Relaxed crystal structures

BeO (P42/mnm), relaxed in r2SCAN:
{"group": "P4_2/mnm", "cell": {"a": 4.612, "c": 2.686}, "sites": [["Be", "4f", 0.1737, 0.1737, 0], ["O", "4g", 0.1889, 0.8111, 0]]}

BeS (F-43m), relaxed in r2SCAN:
{"group": "F-43m", "cell": {"a": 4.875}, "sites": [["Be", "4a", 0, 0, 0], ["S", "4c", 0.25, 0.25, 0.25]]}
